Relaxed structures: In0.0625Ga0.9375As/In0.3125Ga0.6875As0.9375P0.0625 on In0.3125Ga0.6875As0.9375P0.0625(001)

Each layer is strained to the substrate's lattice, and an alloy is one quasirandom cell.

Bulk In0.0625Ga0.9375As, strained in its (001) plane (In0.0625Ga0.9375As), relaxed in r2SCAN+rVV10:
{"group": "P-4m2", "cell": {"a": 8.166, "c": 11.184}, "sites": [["As", "4j", 0, 0.2484, 0.3772], ["As", "4j", 0, 0.2501, 0.875], ["As", "4k", 0.2389, 0.5, 0.1322], ["As", "4k", 0.25, 0.5, 0.625], ["Ga", "1a", 0, 0, 0], ["Ga", "1c", 0.5, 0.5, 0.5], ["Ga", "1d", 0, 0, 0.5], ["Ga", "2g", 0, 0.5, 0.0005], ["Ga", "2g", 0, 0.5, 0.5003], ["Ga", "8l", 0.248, 0.248, 0.7478], ["In", "1b", 0.5, 0.5, 0]]}

A superlattice of the two layers (46 As, 37 Ga, 11 In and 2 P atoms), relaxed in r2SCAN:
96
Lattice="8.1657 0 0 0 8.1657 0 0 0 34.1097" pbc="T T T"
Ga 4.116 4.117 0.73
Ga 4.118 8.136 0.689
In 8.151 0.018 0.754
Ga 8.146 4.072 0.774
As 2.059 4.091 2.112
As 6.023 0.007 2.219
As 6.118 4.073 2.166
As 2.158 8.156 2.167
Ga 2.077 2.052 3.514
Ga 2.066 6.112 3.53
Ga 6.096 2.051 3.564
Ga 6.109 6.112 3.551
As 0.014 2.037 4.892
As 4.074 2.05 4.944
As 0.009 6.127 4.903
As 4.081 6.113 4.936
Ga 0.006 0.002 6.292
Ga 0.006 4.079 6.288
Ga 4.079 4.083 6.3
Ga 4.079 8.163 6.306
As 6.126 0 7.682
As 2.056 4.081 7.669
As 6.111 4.08 7.662
As 2.041 8.165 7.689
Ga 2.06 2.052 9.056
Ga 6.105 2.052 9.055
Ga 2.059 6.111 9.053
Ga 6.105 6.111 9.052
As 0 2.126 10.382
As 0.001 6.037 10.376
As 4.081 2.028 10.48
As 4.079 6.135 10.475
Ga 0.002 4.085 11.832
Ga 4.078 4.083 11.848
In 0.003 8.161 11.855
Ga 4.078 8.162 11.906
As 2.034 4.082 13.234
As 6.128 4.089 13.213
As 6.056 8.157 13.349
As 2.106 8.163 13.37
Ga 6.127 2.083 14.637
Ga 2.031 2.082 14.683
Ga 2.037 6.08 14.683
Ga 6.123 6.08 14.667
As 4.103 2.074 15.987
As 4.087 6.093 16.02
As 8.135 2.133 16.064
As 8.154 6.024 16.076
In 4.116 0.017 17.556
In 4.11 4.067 17.619
Ga 8.13 4.074 17.581
In 8.129 8.165 17.573
As 1.938 4.004 19.028
As 2.048 0.078 19.096
As 6.215 4.095 19.149
As 6.114 8.148 19.219
Ga 2.023 2.055 20.487
Ga 6.138 2.052 20.537
In 2.068 6.106 20.559
Ga 6.098 6.109 20.599
As 0.022 2.041 21.906
As 4.057 2.059 21.882
P 4.168 6.113 22.001
As 8.083 6.125 22.022
Ga 0.003 0.033 23.32
Ga 0.004 4.051 23.321
Ga 4.081 4.097 23.286
Ga 4.08 8.156 23.285
As 6.119 3.992 24.641
As 6.131 0.096 24.655
As 2.045 4.091 24.701
As 2.03 8.158 24.715
Ga 2.025 2.053 26.098
Ga 6.134 2.054 26.094
Ga 2.016 6.113 26.122
In 6.147 6.117 26.13
As 4.091 2.029 27.419
As 8.148 2.123 27.523
As 3.98 6.148 27.543
As 0.097 6.036 27.648
In 4.086 4.046 29.029
In 8.161 0.031 29.102
In 4.085 0.05 29.094
Ga -0.001 4.046 29.076
As 1.974 3.974 30.519
As 6.187 4.09 30.568
As 2.046 0.113 30.674
As 6.117 8.155 30.718
Ga 6.124 2.084 32.009
In 2.092 6.079 32.045
Ga 2.045 2.094 32.054
Ga 6.082 6.079 32.055
As 4.098 2.072 33.435
As 8.156 2.147 33.388
As 8.074 6.023 33.451
P 4.185 6.101 33.501
